Relaxed crystal structures

Y3MoO6 (R-3), relaxed in r2SCAN+U:
{"group": "R-3", "cell": {"a": 9.478, "c": 10.968}, "sites": [["Y", "18f", 0.041, 0.2665, 0.2057], ["Mo", "3a", 0, 0, 0], ["Mo", "3b", 0, 0, 0.5], ["O", "18f", 0.0266, 0.2121, 0.4039], ["O", "18f", 0.0279, 0.1859, 0.8767]]}
